Relaxed structures from a DFT study of Bi on As's site at the Ga core of the 90° Shockley partial in GaAs (F-43m)

They can include metastable forms and reference structures, such as a clean host or a free molecule. Learned potentials proposed many of the starting structures, and made any amorphous part.

The defect in the dipole's cell (As287BiGa288), relaxed in r2SCAN:
576
Lattice="19.6274 -19.6999 0.0151 21.968 19.6999 -0.0305 0 0 16.0337" pbc="T T T"
As 15.682 -13.537 0.008
As 22.621 -13.537 0.006
Ga 18.002 -12.711 0.009
As 10.981 -10.26 0.02
As 17.971 -10.251 0.007
Ga 20.291 -9.433 0.005
As 20.329 -6.974 0.006
As 27.201 -6.988 0
Ga 29.505 -6.201 0.019
Ga 8.595 -6.12 0.012
Ga 15.712 -6.143 0.003
Ga 22.645 -6.15 0.002
As 22.774 -3.69 0.001
As 29.563 -3.744 0.013
Ga 3.799 -2.863 0.013
Ga 25.091 -2.861 -0.007
As 18.548 -0.419 0.004
Ga 1.101 0.416 0.019
Ga 7.884 0.42 0.04
As 35.445 2.825 0.003
As 21.147 2.874 -0.003
As 14.355 2.996 -0.009
Ga 16.639 3.749 0.001
Ga 23.476 3.71 -0.006
Ga 37.758 3.708 -0.014
As 30.601 6.102 0.03
As 16.709 6.184 0.006
As 23.583 6.164 -0.003
Ga 19.002 6.99 -0.002
Ga 25.911 6.977 0.001
Ga 32.939 6.954 -0.003
As 12.132 9.409 -0.013
As 19.021 9.436 0.003
As 25.944 9.437 -0.003
Ga 14.427 10.202 0.026
Ga 21.318 10.264 -0.006
Ga 28.269 10.261 0.009
As 21.277 12.719 -0.01
As 28.242 12.726 -0.008
Ga 16.685 13.461 -0.009
Ga 23.579 13.544 -0.013
As 23.464 15.999 -0.023
Ga 18.844 16.797 -0.021
As 3.442 -0.412 0.073
Ga 30.587 3.619 0.085
As 14.402 12.641 0.069
Ga 31.872 -3.017 0.216
Ga 13.893 0.61 0.275
As 32.429 -0.627 0.724
Ga 11.642 0.593 1.308
As 34.722 -0.618 1.741
Bi 12.255 -3.535 1.814
Ga 12.179 -6.213 1.941
As 28.793 -0.474 1.949
Ga 24.333 0.428 1.933
As 10.967 2.924 1.891
Ga 8.701 7.012 1.943
As 16.981 -16.818 2.01
Ga 19.286 -15.985 2.014
As 19.17 -13.533 2.011
As 26.043 -13.502 1.987
Ga 14.475 -12.75 2.015
Ga 21.476 -12.713 2.008
As 14.469 -10.271 2.008
As 21.44 -10.259 2.006
As 28.304 -10.256 1.987
Ga 30.614 -9.51 2.001
Ga 9.799 -9.417 2.03
Ga 16.802 -9.437 2.014
Ga 23.741 -9.431 2.006
As 30.605 -7.082 2.008
As 16.849 -6.968 2.019
As 23.771 -6.979 2.005
As 9.804 -6.937 2.017
Ga 26.075 -6.173 2.001
Ga 19.185 -6.149 2.012
As 5.017 -3.666 2.025
As 19.321 -3.689 2.018
As 26.171 -3.716 1.998
Ga 35.104 -3.037 2.008
Ga 21.655 -2.856 2.003
Ga 28.473 -2.931 2.013
Ga 14.877 -2.744 1.992
As 21.981 -0.407 1.985
Ga 17.54 0.443 2.04
Ga 39.269 0.43 1.97
As 4.233 2.874 1.996
As 17.732 2.891 2.007
As 24.638 2.874 1.988
Ga 34.156 3.573 2.008
Ga 20.032 3.711 2.005
Ga 27.008 3.668 1.998
Ga 6.486 3.759 1.958
Ga 13.208 3.817 1.969
As 27.084 6.135 2
As 34.102 6.072 1.994
As 13.268 6.236 2.001
As 20.133 6.163 2.004
Ga 29.43 6.934 2.041
Ga 15.572 6.982 2.011
Ga 22.439 6.993 2.003
As 15.579 9.417 2.026
As 22.472 9.449 2.001
As 29.448 9.415 2.014
Ga 17.868 10.238 2.008
Ga 24.786 10.274 2.001
As 17.829 12.686 2.007
As 24.759 12.735 1.995
Ga 20.113 13.522 1.996
Ga 27.077 13.573 2
As 19.999 15.975 1.983
Ga 22.277 16.816 1.979
As 21.954 19.272 1.983
Ga 32.889 -6.305 2.115
Ga 7.335 -2.778 2.058
As 15.257 -0.34 2.074
Ga 4.644 0.426 2.062
As 31.709 2.772 2.138
As 32.853 -3.874 2.24
As 7.031 -0.326 2.194
Ga 31.036 0.398 2.454
As 11.747 -0.335 3.664
As 38.072 -0.431 3.912
Ga 27.65 0.407 3.904
Ga 35.69 0.414 3.878
Ga 9.855 3.804 3.918
As 9.844 6.235 3.938
As 20.438 -16.824 4.016
Ga 22.729 -15.994 4.019
As 15.678 -13.548 4.015
As 22.617 -13.543 4.012
Ga 18 -12.719 4.013
Ga 24.908 -12.72 4.006
As 10.982 -10.269 4.027
As 17.973 -10.261 4.013
As 24.864 -10.273 4.007
Ga 27.159 -9.477 3.997
Ga 13.316 -9.414 4.02
Ga 20.292 -9.44 4.01
As 20.332 -6.982 4.011
As 27.158 -7.043 4.005
As 13.338 -6.937 4.003
Ga 29.467 -6.335 4.011
Ga 22.644 -6.151 4.008
Ga 15.69 -6.113 4.018
Ga 8.671 -6.004 4.032
As 29.462 -3.919 4.001
As 36.233 -3.77 4.031
As 22.77 -3.696 4.005
Ga 3.775 -2.875 4.018
Ga 25.082 -2.873 3.999
Ga 18.204 -2.848 4.038
Ga 11.101 -2.702 4.047
As 3.439 -0.42 4.015
As 25.352 -0.42 3.974
Ga 1.123 0.421 3.992
Ga 20.888 0.424 4.027
As 28.15 2.83 4.025
As 14.285 2.877 3.96
As 21.162 2.876 4.005
As 35.415 2.856 3.996
As 7.571 3.001 3.985
Ga 16.582 3.688 4.005
Ga 23.491 3.706 3.997
Ga 37.754 3.696 3.977
As 16.681 6.142 4.014
As 23.597 6.167 4.001
Ga 32.941 6.941 4.009
Ga 12.135 7.016 4.003
Ga 18.981 6.963 4.007
Ga 25.926 6.989 4.002
As 12.127 9.443 4.009
As 19.01 9.414 4.008
As 25.967 9.459 4.001
Ga 14.437 10.192 4.038
Ga 21.307 10.251 4.005
Ga 28.298 10.301 4.01
As 21.268 12.706 4
As 28.302 12.786 4
Ga 16.685 13.479 4.019
Ga 23.569 13.533 3.996
As 23.448 15.986 3.985
Ga 18.846 16.817 3.979
As 15.835 -3.644 4.059
As 8.652 -3.49 4.055
As 18.545 -0.402 4.082
Ga 14.055 0.405 4.059
Ga 30.57 3.611 4.133
As 30.596 6.095 4.073
As 14.42 12.621 4.079
Ga 31.67 -3.044 4.243
Ga 8.068 0.612 4.29
As 31.156 -0.64 4.771
Ga 10.304 0.634 5.342
As 28.855 -0.621 5.763
As 34.775 -0.481 5.926
Ga 39.247 0.418 5.926
As 10.934 2.949 5.913
As 16.958 -16.827 6.015
Ga 19.271 -15.997 6.018
As 19.161 -13.542 6.02
As 26.042 -13.502 6.023
Ga 14.514 -12.714 6.023
Ga 21.469 -12.723 6.018
As 14.494 -10.251 6.016
As 21.432 -10.267 6.017
As 28.307 -10.259 6
Ga 30.609 -9.485 6.029
Ga 9.819 -9.394 6.029
Ga 16.821 -9.426 6.017
Ga 23.733 -9.442 6.009
As 30.603 -7.055 6.038
As 16.861 -6.965 6.012
As 23.758 -6.992 6.013
As 9.827 -6.901 6.031
Ga 19.196 -6.153 6.016
Ga 26.061 -6.201 6.011
Ga 12.174 -6.051 6.008
As 26.132 -3.755 6.012
As 4.973 -3.701 6.022
As 19.347 -3.698 6.025
As 12.232 -3.56 6.049
Ga 28.429 -3.026 5.986
Ga 21.674 -2.861 6.017
Ga 35.076 -2.945 6.017
Ga 7.27 -2.812 6.027
As 22.001 -0.414 6.023
Ga 24.315 0.442 6.001
As 4.231 2.879 6.011
As 17.699 2.868 6.013
As 24.625 2.886 6.01
Ga 13.231 3.719 5.974
Ga 20.016 3.689 6.006
Ga 26.979 3.702 6.003
Ga 34.235 3.689 6.038
Ga 6.496 3.758 6.016
As 20.123 6.148 6.01
As 13.256 6.167 5.993
As 27.078 6.162 6.014
As 34.156 6.15 6.012
Ga 8.707 7.003 5.961
Ga 15.554 6.959 6.019
Ga 22.434 6.977 6.005
Ga 29.422 6.975 6.049
As 15.573 9.401 6.039
As 22.467 9.434 6.007
As 29.457 9.452 6.022
Ga 17.867 10.219 6.012
Ga 24.781 10.257 6.005
As 17.836 12.665 6.01
As 24.745 12.715 5.999
Ga 20.113 13.528 6.001
Ga 27.06 13.546 5.998
As 19.999 15.985 5.988
Ga 22.28 16.825 5.988
As 21.97 19.285 5.962
Ga 32.898 -6.293 6.092
Ga 14.651 -2.771 6.06
As 6.742 -0.398 6.093
Ga 4.464 0.416 6.054
Ga 17.337 0.422 6.074
As 32.866 -3.859 6.172
As 14.942 -0.324 6.204
As 31.908 2.824 6.153
Ga 32.551 0.443 6.461
As 10.193 -0.382 7.641
Ga 10.812 -2.77 7.935
As 25.515 -0.418 7.941
Ga 27.905 0.42 7.898
Ga 35.928 0.39 7.881
Ga 9.866 3.785 7.932
As 20.428 -16.825 8.024
Ga 22.72 -15.995 8.023
As 15.684 -13.539 8.029
As 22.622 -13.538 8.021
Ga 18.004 -12.711 8.027
Ga 24.904 -12.677 8.013
As 10.983 -10.25 8.038
As 17.974 -10.251 8.026
As 24.878 -10.234 8.014
Ga 13.318 -9.416 8.015
Ga 20.293 -9.434 8.023
Ga 27.182 -9.435 8.003
As 20.33 -6.976 8.025
As 27.203 -6.988 8.015
As 13.358 -6.943 7.99
Ga 22.647 -6.151 8.021
Ga 29.506 -6.201 8.035
Ga 8.593 -6.11 8.036
Ga 15.707 -6.138 8.018
As 36.223 -3.797 8.004
As 8.496 -3.654 8.036
As 15.84 -3.682 8.014
As 22.779 -3.691 8.024
As 29.565 -3.743 8.028
Ga 3.791 -2.865 8.035
Ga 18.201 -2.866 8.02
Ga 25.095 -2.86 8.014
As 18.541 -0.422 8.021
As 38.222 -0.439 7.963
Ga 1.097 0.416 8.036
Ga 20.861 0.424 8.004
As 35.445 2.825 8.02
As 7.626 2.884 7.997
As 21.145 2.873 8.014
As 28.189 2.86 7.984
As 14.359 3.002 8.009
Ga 23.474 3.71 8.012
Ga 37.758 3.706 8.004
Ga 16.642 3.75 8.018
As 30.603 6.108 8.048
As 9.836 6.216 7.964
As 16.71 6.185 8.023
As 23.583 6.164 8.015
Ga 12.136 6.982 7.994
Ga 19.003 6.99 8.016
Ga 25.912 6.979 8.019
Ga 32.941 6.961 8.016
As 12.131 9.412 8.004
As 19.021 9.436 8.02
As 25.947 9.439 8.015
Ga 14.428 10.203 8.043
Ga 21.317 10.263 8.011
Ga 28.272 10.264 8.027
As 21.275 12.718 8.007
As 28.244 12.728 8.011
Ga 16.685 13.461 8.007
Ga 23.577 13.543 8.005
As 23.458 15.997 7.996
Ga 18.842 16.796 7.994
As 3.436 -0.414 8.091
Ga 7.902 0.402 8.073
Ga 30.588 3.623 8.103
As 14.402 12.642 8.085
Ga 31.874 -3.017 8.232
Ga 13.888 0.62 8.289
As 32.43 -0.627 8.741
Ga 11.641 0.613 9.32
As 34.723 -0.618 9.758
As 12.247 -3.568 9.864
As 10.967 2.936 9.911
As 16.982 -16.822 10.026
Ga 19.285 -15.986 10.029
As 19.172 -13.534 10.027
As 26.041 -13.5 10.002
Ga 14.475 -12.746 10.031
Ga 21.477 -12.715 10.024
As 14.47 -10.264 10.024
As 21.443 -10.26 10.023
As 28.303 -10.249 10.005
Ga 30.614 -9.508 10.018
Ga 9.818 -9.385 10.046
Ga 16.805 -9.432 10.03
Ga 23.744 -9.432 10.022
As 30.605 -7.08 10.025
As 16.844 -6.964 10.036
As 23.774 -6.981 10.022
As 9.829 -6.893 10.033
Ga 19.182 -6.151 10.029
Ga 26.078 -6.173 10.018
Ga 12.181 -6.05 9.96
As 5.013 -3.667 10.041
As 19.314 -3.691 10.036
As 26.178 -3.716 10.015
Ga 35.104 -3.037 10.024
Ga 21.651 -2.856 10.02
Ga 28.478 -2.93 10.03
Ga 14.692 -2.807 9.998
As 28.796 -0.473 9.966
As 21.979 -0.408 10.003
Ga 24.333 0.429 9.95
Ga 39.266 0.427 9.986
As 4.233 2.874 10.012
As 17.718 2.868 10.022
As 24.64 2.876 10.005
Ga 34.156 3.575 10.024
Ga 20.02 3.698 10.022
Ga 27.011 3.674 10.015
Ga 6.485 3.76 9.972
Ga 13.211 3.821 9.987
As 27.09 6.142 10.017
As 34.103 6.075 10.011
As 13.269 6.239 10.019
As 20.128 6.153 10.02
Ga 8.697 7.022 9.96
Ga 15.573 6.982 10.028
Ga 22.435 6.987 10.02
As 15.579 9.418 10.043
As 22.47 9.445 10.018
As 29.463 9.435 10.031
Ga 17.868 10.238 10.025
Ga 24.784 10.272 10.018
As 17.827 12.685 10.024
As 24.756 12.732 10.012
Ga 20.111 13.521 10.013
Ga 27.073 13.572 10.017
As 19.993 15.974 9.999
Ga 22.269 16.815 9.995
As 21.949 19.271 9.999
Ga 32.89 -6.304 10.132
Ga 7.335 -2.791 10.08
As 15.212 -0.397 10.081
Ga 4.636 0.425 10.077
Ga 17.503 0.411 10.052
Ga 29.437 6.948 10.058
As 7.017 -0.337 10.212
As 31.71 2.774 10.155
As 32.854 -3.873 10.256
Ga 31.038 0.399 10.471
As 11.753 -0.358 11.646
Ga 11.193 -2.751 11.905
As 38.071 -0.432 11.93
Ga 27.651 0.408 11.92
Ga 35.69 0.413 11.895
Ga 9.85 3.816 11.933
As 20.436 -16.824 12.032
Ga 22.727 -15.993 12.034
As 15.681 -13.552 12.025
As 22.617 -13.543 12.029
Ga 18.002 -12.72 12.028
Ga 24.907 -12.718 12.021
As 10.983 -10.261 12.042
As 17.976 -10.261 12.027
As 24.865 -10.272 12.024
Ga 27.159 -9.475 12.016
Ga 13.308 -9.39 12.02
Ga 20.295 -9.441 12.026
As 20.334 -6.984 12.025
As 27.159 -7.042 12.023
As 13.327 -6.9 12
Ga 29.468 -6.334 12.029
Ga 22.646 -6.153 12.023
Ga 15.684 -6.109 12.039
Ga 8.669 -5.995 12.042
As 29.464 -3.919 12.019
As 36.232 -3.771 12.049
As 22.775 -3.698 12.016
As 8.69 -3.488 12.046
Ga 3.762 -2.876 12.026
Ga 25.086 -2.873 12.013
Ga 18.168 -2.848 12.036
As 3.43 -0.421 12.028
As 25.354 -0.419 11.99
Ga 1.117 0.422 12.008
Ga 20.878 0.422 12.041
As 28.152 2.832 12.041
As 14.285 2.869 11.974
As 21.157 2.873 12.022
As 35.416 2.855 12.011
As 7.567 3.009 12
Ga 16.58 3.682 12.02
Ga 23.488 3.705 12.013
Ga 37.756 3.693 11.991
As 16.68 6.137 12.029
As 9.841 6.245 11.954
As 23.596 6.166 12.018
Ga 32.943 6.946 12.024
Ga 12.134 7.018 12.02
Ga 18.979 6.959 12.023
Ga 25.926 6.99 12.018
As 12.127 9.445 12.026
As 19.008 9.411 12.024
As 25.969 9.459 12.017
Ga 21.305 10.248 12.021
Ga 28.3 10.304 12.026
As 21.266 12.704 12.016
As 28.303 12.788 12.015
Ga 16.685 13.479 12.036
Ga 23.566 13.531 12.012
As 23.438 15.984 11.999
Ga 18.845 16.816 11.997
As 15.783 -3.642 12.051
As 18.529 -0.405 12.095
Ga 14.052 0.396 12.067
Ga 30.572 3.614 12.149
As 30.598 6.1 12.09
Ga 14.437 10.192 12.055
As 14.42 12.621 12.096
Ga 31.672 -3.044 12.26
Ga 8.057 0.617 12.289
As 31.157 -0.639 12.787
Ga 10.297 0.63 13.315
As 28.855 -0.621 13.779
As 34.776 -0.482 13.944
Ga 39.246 0.417 13.944
As 10.936 2.943 13.91
As 16.958 -16.828 14.031
Ga 19.27 -15.997 14.035
As 19.161 -13.542 14.037
As 26.04 -13.497 14.039
Ga 14.515 -12.718 14.027
Ga 21.469 -12.722 14.035
As 14.496 -10.257 14.007
As 21.432 -10.267 14.034
As 28.307 -10.257 14.019
Ga 30.608 -9.484 14.047
Ga 9.818 -9.397 14.047
Ga 16.822 -9.427 14.029
Ga 23.733 -9.442 14.026
As 16.86 -6.966 14.026
As 23.758 -6.992 14.03
As 9.825 -6.905 14.042
Ga 19.195 -6.153 14.028
Ga 26.061 -6.201 14.028
Ga 12.171 -6.058 14.024
As 26.132 -3.755 14.028
As 4.966 -3.701 14.02
As 19.346 -3.698 14.013
As 12.22 -3.566 13.983
Ga 28.43 -3.026 14.003
Ga 21.674 -2.862 14.02
Ga 35.077 -2.945 14.035
Ga 7.262 -2.812 14.011
As 21.998 -0.414 14.034
Ga 24.313 0.441 14.014
As 4.227 2.88 14.026
As 17.696 2.865 14.03
As 24.624 2.886 14.025
Ga 13.231 3.716 13.985
Ga 20.014 3.688 14.023
Ga 26.979 3.701 14.018
Ga 6.489 3.765 14.028
As 20.122 6.146 14.026
As 34.156 6.149 14.026
As 13.256 6.164 14.007
As 27.078 6.161 14.03
Ga 8.706 7.004 13.98
Ga 15.553 6.958 14.034
Ga 22.433 6.976 14.021
As 22.466 9.433 14.023
As 29.456 9.45 14.039
Ga 17.866 10.219 14.028
Ga 24.78 10.256 14.021
As 17.836 12.665 14.027
As 24.745 12.714 14.015
Ga 20.113 13.527 14.018
Ga 27.059 13.546 14.012
As 19.999 15.985 14.006
Ga 22.28 16.825 14.005
As 21.97 19.285 13.98
As 30.603 -7.054 14.056
Ga 32.898 -6.293 14.11
Ga 14.643 -2.777 14.078
As 6.736 -0.395 14.095
Ga 4.458 0.418 14.064
Ga 17.332 0.42 14.093
Ga 34.235 3.688 14.053
Ga 29.421 6.974 14.066
As 15.573 9.399 14.055
As 32.866 -3.859 14.191
As 14.936 -0.329 14.217
As 31.908 2.823 14.169
Ga 32.551 0.442 14.477
As 10.173 -0.326 15.62
Ga 10.701 -2.708 15.771
Ga 27.903 0.418 15.914
Ga 35.929 0.39 15.899
Ga 9.87 3.771 15.939
As 20.428 -16.825 16.042
Ga 22.719 -15.994 16.041
Ga 24.903 -12.676 16.032
As 24.877 -10.233 16.033
Ga 13.328 -9.451 16.011
Ga 27.181 -9.436 16.022
As 13.372 -6.992 15.983
As 36.224 -3.797 16.022
As 8.448 -3.661 16.022
As 15.884 -3.683 16.01
Ga 18.231 -2.868 16.018
As 25.512 -0.419 15.956
As 38.223 -0.439 15.981
Ga 20.865 0.425 16.017
As 7.619 2.895 16.009
As 28.186 2.857 16
As 9.838 6.205 15.977
Ga 12.136 6.978 16.01
